Relaxed surfaces of Mn3CoSi4 (R3)

Miller indices refer to the conventional cell with roughly a = 6.3 Å, c = 7.7 Å. A slab's termination, or an adsorbate's site, needn't be the most stable one. Unless it was free, the lattice is the bulk crystal's, which may come from another functional.

A (11-20) slab (3 Co, 9 Mn and 12 Si atoms, net moment 15.7 μB), relaxed in RPBE with the first 12 atoms held:
24
Lattice="4.5205 0 0 -0.029 6.3826 0 0 0 23.4651" pbc="T T F"
Si 2.43 2.733 5.794
Mn 0.168 3.07 6.422
Si 3.312 4.987 6.447
Mn 1.059 5.555 7.108
Mn 3.351 0.853 7.257
Si 1.046 1.411 7.997
Co 2.349 3.325 8.108
Si 0.158 3.999 8.672
Si 2.383 5.615 9.092
Si 3.248 1.825 9.652
Mn 0.039 6.338 9.663
Mn 1.081 2.424 10.407
Mn 3.354 4.03 10.565
Co 2.342 0.114 11.3
Si 1.01 4.637 11.269
Si 0.162 0.832 11.889
Si 2.39 2.445 12.277
Mn 0.057 3.135 12.809
Si 3.249 5.041 12.991
Mn 1.03 5.541 13.756
Mn 3.425 0.911 13.874
Co 2.345 3.327 14.407
Si 1.136 1.415 14.558
Si 0.049 3.58 15.116

A (11-20) slab (3 Co, 9 Mn and 12 Si atoms, net moment 15.7 μB), relaxed in RPBE with the first 12 atoms held:
24
Lattice="4.5205 0 0 -0.029 6.3826 0 0 0 23.4651" pbc="T T F"
Si 0.055 3.562 5.849
Si 1.146 1.399 6.414
Co 2.35 3.319 6.553
Mn 3.436 0.889 7.104
Mn 1.031 5.525 7.215
Si 3.248 5.024 7.99
Mn 0.063 3.118 8.158
Si 2.397 2.423 8.672
Si 0.173 0.808 9.092
Co 2.338 0.111 9.692
Si 0.998 4.63 9.692
Mn 3.347 4.01 10.418
Mn 1.089 2.396 10.585
Si 3.264 1.823 11.29
Mn 0.055 6.331 11.315
Si 2.397 5.611 11.905
Si 0.164 3.995 12.27
Co 2.357 3.315 12.855
Si 1.055 1.404 12.978
Mn 3.358 0.848 13.711
Mn 1.057 5.543 13.863
Mn 0.17 3.068 14.536
Si 3.311 4.981 14.524
Si 2.432 2.729 15.169

A (11-20) slab with N added as an adsorbate (6 Co, 18 Mn, 1 N and 24 Si atoms, net moment 29.2 μB), relaxed in RPBE with the first 24 atoms held:
49
Lattice="4.4915 6.3826 0 -4.5494 6.3826 0 0 0 23.4651" pbc="T T F"
Si 0.055 3.562 5.849
Si 0.026 9.944 5.849
Si -3.403 7.782 6.414
Si 1.117 7.782 6.414
Co -2.17 3.319 6.553
Co -2.199 9.702 6.553
Mn -1.114 7.272 7.104
Mn 3.407 7.272 7.104
Mn -3.489 5.525 7.215
Mn 1.031 5.525 7.215
Si -1.272 5.024 7.99
Si 3.248 5.024 7.99
Mn 0.063 3.118 8.158
Mn 0.034 9.501 8.158
Si -2.152 8.806 8.672
Si 2.368 8.806 8.672
Si 0.173 0.808 9.092
Si 0.144 7.19 9.092
Si 0.998 4.63 9.692
Co -2.211 6.494 9.692
Co 2.309 6.494 9.692
Si 0.969 11.013 9.692
Mn -1.173 4.01 10.418
Mn -1.202 10.393 10.418
Mn 1.095 2.398 10.584
Mn 1.05 8.782 10.579
Si -1.254 1.834 11.284
Mn -4.464 6.338 11.326
Mn 0.049 6.329 11.32
Si -1.295 8.192 11.31
Si -2.112 5.604 11.892
Si 2.378 5.619 11.907
Si 0.163 3.977 12.269
Si 0.115 10.371 12.298
Co -2.221 3.301 12.84
Co -2.177 9.729 12.842
Si 1.019 7.769 12.942
Si -3.503 7.837 13.01
Mn 3.313 7.252 13.688
Mn -3.45 5.597 13.789
Mn -1.172 7.249 13.818
Mn 1.076 5.525 13.925
Mn 0.051 3.115 14.411
Si -1.27 4.963 14.502
Si 3.397 5.029 14.51
Mn 0.103 9.367 14.602
Si 2.39 9.096 15.172
Si -2.393 9.381 15.215
N -1.098 8.217 15.442

A (11-20) slab with O added as an adsorbate (6 Co, 18 Mn, 1 O and 24 Si atoms, net moment 30 μB), relaxed in RPBE with the first 24 atoms held:
49
Lattice="4.4915 6.3826 0 -4.5494 6.3826 0 0 0 23.4651" pbc="T T F"
Si 0.055 3.562 5.849
Si 0.026 9.944 5.849
Si -3.403 7.782 6.414
Si 1.117 7.782 6.414
Co -2.17 3.319 6.553
Co -2.199 9.702 6.553
Mn -1.114 7.272 7.104
Mn 3.407 7.272 7.104
Mn -3.489 5.525 7.215
Mn 1.031 5.525 7.215
Si -1.272 5.024 7.99
Si 3.248 5.024 7.99
Mn 0.063 3.118 8.158
Mn 0.034 9.501 8.158
Si -2.152 8.806 8.672
Si 2.368 8.806 8.672
Si 0.173 0.808 9.092
Si 0.144 7.19 9.092
Si 0.998 4.63 9.692
Co -2.211 6.494 9.692
Co 2.309 6.494 9.692
Si 0.969 11.013 9.692
Mn -1.173 4.01 10.418
Mn -1.202 10.393 10.418
Mn 1.082 2.4 10.59
Mn 1.066 8.783 10.578
Si -1.261 1.809 11.292
Mn -4.468 6.325 11.306
Mn 0.058 6.328 11.32
Si -1.291 8.217 11.293
Si -2.158 5.617 11.907
Si 2.419 5.595 11.903
Si 0.151 3.976 12.301
Si 0.138 10.367 12.272
Co -2.123 3.335 12.824
Co 2.299 3.277 12.909
Si -3.509 7.751 12.998
Si 1.027 7.831 12.971
Mn -1.176 7.202 13.593
Mn 1.052 5.6 13.782
Mn 3.313 7.223 13.752
Mn -3.464 5.512 13.946
Mn 0.085 9.486 14.424
Si 3.225 4.924 14.537
Si -1.16 5.049 14.495
Mn 0.108 3.071 14.659
Si 2.272 9.241 15.143
Si -1.938 8.769 15.172
O 1.262 2.597 16.072

A (11-20) slab (6 Co, 18 Mn and 24 Si atoms, net moment 31.4 μB), relaxed in RPBE with the first 24 atoms held:
48
Lattice="4.4915 6.3826 0 -4.5494 6.3826 0 0 0 23.4651" pbc="T T F"
Si 0.055 3.562 5.849
Si 0.026 9.944 5.849
Si -3.403 7.782 6.414
Si 1.117 7.782 6.414
Co -2.17 3.319 6.553
Co -2.199 9.702 6.553
Mn -1.114 7.272 7.104
Mn 3.407 7.272 7.104
Mn -3.489 5.525 7.215
Mn 1.031 5.525 7.215
Si -1.272 5.024 7.99
Si 3.248 5.024 7.99
Mn 0.063 3.118 8.158
Mn 0.034 9.501 8.158
Si -2.152 8.806 8.672
Si 2.368 8.806 8.672
Si 0.173 0.808 9.092
Si 0.144 7.19 9.092
Si 0.998 4.63 9.692
Co -2.211 6.494 9.692
Co 2.309 6.494 9.692
Si 0.969 11.013 9.692
Mn -1.173 4.01 10.418
Mn -1.202 10.393 10.418
Mn 1.089 2.396 10.585
Mn 1.059 8.779 10.584
Si -1.259 1.822 11.29
Mn -4.466 6.332 11.315
Mn 0.056 6.331 11.315
Si -1.285 8.205 11.291
Si -2.123 5.612 11.906
Si 2.396 5.61 11.905
Si 0.164 3.995 12.272
Si 0.136 10.377 12.27
Co -2.163 3.317 12.856
Co -2.192 9.697 12.856
Si -3.494 7.786 12.978
Si 1.025 7.789 12.979
Mn -1.192 7.231 13.714
Mn 3.33 7.23 13.708
Mn -3.465 5.542 13.862
Mn 1.056 5.545 13.864
Mn 0.172 3.067 14.538
Si -1.21 4.98 14.525
Si 3.311 4.983 14.523
Mn 0.142 9.452 14.536
Si -2.115 9.117 15.173
Si 2.403 9.108 15.168
